Relaxed surfaces of ZnSiGa2P4 (I-42m)

Miller indices refer to the conventional cell with roughly a = 5.4 Å, c = 10.7 Å. A slab's termination, or an adsorbate's site, needn't be the most stable one. Unless it was free, the lattice is the bulk crystal's, which may come from another functional.

A (110) slab (6 Ga, 12 P, 3 Si and 3 Zn atoms), relaxed in r2SCAN with the first 8 atoms held:
24
Lattice="6.5702 0 0 -2.1061 6.2235 0 0 0 23.5793" pbc="T T F"
Zn 0 0 10.799
P 0.1 2.365 10.799
Si 2.232 3.112 10.799
P 2.255 5.371 10.799
P 3.286 2.355 12.649
Ga 3.285 0 12.714
Ga -1.053 3.112 12.714
P -1.052 5.467 12.78
P -0.1 2.309 6.792
P 2.245 5.578 6.792
Si 6.251 0.229 7.412
Zn 1.948 3.315 7.357
Ga -1.041 3.088 8.831
P -1.026 5.449 8.795
Ga 1.206 6.219 8.831
P 3.303 2.344 8.974
P 0.059 2.261 14.629
P 2.341 5.443 14.629
Zn 2.298 3.065 14.741
Si -2.105 6.223 14.656
Ga 3.054 0.302 16.138
Ga 5.157 3.234 16.138
P -1.152 5.539 16.567
P 3.18 2.432 16.906

A (102) slab (12 Ga, 24 P, 6 Si and 6 Zn atoms), relaxed in r2SCAN:
48
Lattice="5.4157 0 0 0 15.2095 0 0 0 23.5628" pbc="T T F"
P 3.958 1.934 6.719
P 4.095 5.795 6.775
P 4.09 9.396 6.906
P 3.904 13.256 6.934
Zn 5.112 0.025 7.378
Ga 5.097 3.777 7.413
Si 5.124 7.547 7.514
Ga 5.142 11.405 7.51
Ga 2.857 1.852 8.786
Zn 2.802 5.655 8.849
P 1.402 7.559 8.921
Ga 2.754 9.482 8.893
Si 2.804 13.297 8.867
P 1.485 15.129 8.896
P 1.414 3.751 8.99
P 1.492 11.443 8.974
P 4.178 1.905 10.789
Si 0.097 3.729 10.842
P 4.198 5.577 10.794
P 4.078 13.272 10.761
Ga 0.097 15.156 10.823
Ga 0.068 7.547 10.905
P 4.084 9.439 10.86
Zn 0.065 11.364 10.886
Zn 2.773 1.808 12.677
P 1.376 3.733 12.703
Ga 2.776 5.626 12.658
Si 2.805 9.443 12.72
Ga 2.804 13.226 12.74
P 1.49 7.596 12.769
P 1.47 11.267 12.774
P 1.37 15.109 12.802
P 4.2 1.729 14.588
P 4.109 5.613 14.642
P 4.121 9.421 14.572
Ga 0.046 3.69 14.67
Zn 0.094 7.518 14.714
P 4.193 13.253 14.667
Si 0.096 15.085 14.696
Ga 0.149 11.32 14.777
Si 2.416 5.625 16.049
Ga 2.434 1.767 16.053
Ga 2.389 9.396 16.15
Zn 2.404 13.148 16.185
P 1.196 15.126 16.629
P 1.383 3.776 16.657
P 1.388 7.377 16.788
P 1.25 11.238 16.843

A (211) slab (10 Ga, 20 P, 5 Si and 5 Zn atoms), relaxed in r2SCAN with the first 14 atoms held:
40
Lattice="6.5702 0 0 -0.126 10.0902 0 0 0 25.3859" pbc="T T F"
P 2.129 2.215 10.837
Ga 3.159 7.91 11.103
P 0.928 8.635 11.33
Si 2.106 4.304 11.694
P -0.026 4.995 11.977
Ga 1.053 0.699 12.284
P 5.393 1.374 12.632
Zn 6.444 7.183 12.875
P 4.236 7.972 13.199
Ga 5.391 3.578 13.465
P 3.161 4.302 13.692
Si 4.212 10.062 14.056
P 2.206 0.663 14.339
Ga 3.159 6.457 14.646
P 2.092 3.563 7.114
Si 3.788 2.396 7.694
P 0.825 10.004 7.735
Ga 3.208 0.051 8.024
P 6.36 6.603 8.235
Zn 1.82 5.504 8.409
Ga 1.002 2.09 8.676
P 5.426 2.973 9.018
Si -0.006 8.567 9.272
P 4.418 9.283 9.665
Ga 5.459 5.183 9.865
P 3.187 5.711 10.284
Zn 4.355 1.429 10.549
P 0.941 7.161 14.863
Zn 2.181 2.821 15.332
P -0.028 3.688 15.595
Ga 0.969 9.251 15.928
P 5.366 0.041 16.088
Si 0 5.839 16.375
Ga 4.992 2.328 16.66
P 4.444 6.474 16.67
Zn 3.79 8.65 17.21
P 2.998 2.739 17.626
Ga 2.954 5.015 17.644
P 1.675 8.577 18.105
P 1.15 6.374 18.276

A (101) slab (12 Ga, 24 P, 6 Si and 6 Zn atoms), relaxed in r2SCAN with the first 18 atoms held:
48
Lattice="6.5702 0 0 -2.1061 9.8687 0 0 0 28.4299" pbc="T T F"
Zn 4.338 1.01 11.8
Zn 0 5.944 11.8
P 3.284 3.024 12.462
P -1.054 7.958 12.462
Ga 1.053 2.496 13.007
Ga 3.285 7.43 13.007
P -0.1 4.452 13.636
P 2.132 9.387 13.636
Si 4.338 3.982 14.215
Si 0 8.916 14.215
P 1.052 0.959 14.794
P 3.284 5.894 14.794
Ga 5.391 0.533 15.422
Ga 1.053 5.468 15.422
P 4.315 2.557 15.968
P -0.023 7.491 15.968
Zn 2.106 2.019 16.63
Zn 4.338 6.954 16.63
P 1.346 7.074 7.429
P 5.491 2.314 7.496
Zn 6.167 0.22 7.716
Ga -0.547 6.534 8.478
Ga 3.511 1.75 8.631
P 2.11 3.564 8.631
P 4.38 8.213 8.86
Si 2.174 7.786 9.301
Si 0.063 2.966 9.358
P 5.513 4.846 9.97
P 1.196 9.761 9.98
Ga 3.227 4.452 10.536
Ga -1.048 9.411 10.616
P -0.026 1.558 11.134
P 2.202 6.476 11.15
P 1.042 4.023 17.272
P 3.301 8.975 17.306
Ga 1.059 8.492 17.794
Ga 5.426 3.437 17.906
P 4.177 5.414 18.415
P 1.984 0.527 18.501
Si 6.39 0.13 19.084
Si 2.063 4.832 19.123
P 0.96 6.809 19.529
P 5.464 2.036 19.82
Ga 3.144 2.014 19.892
Ga -1.332 6.799 19.884
Zn 2.483 7.851 20.766
P 2.093 3.717 20.952
P 4.514 8.711 20.988
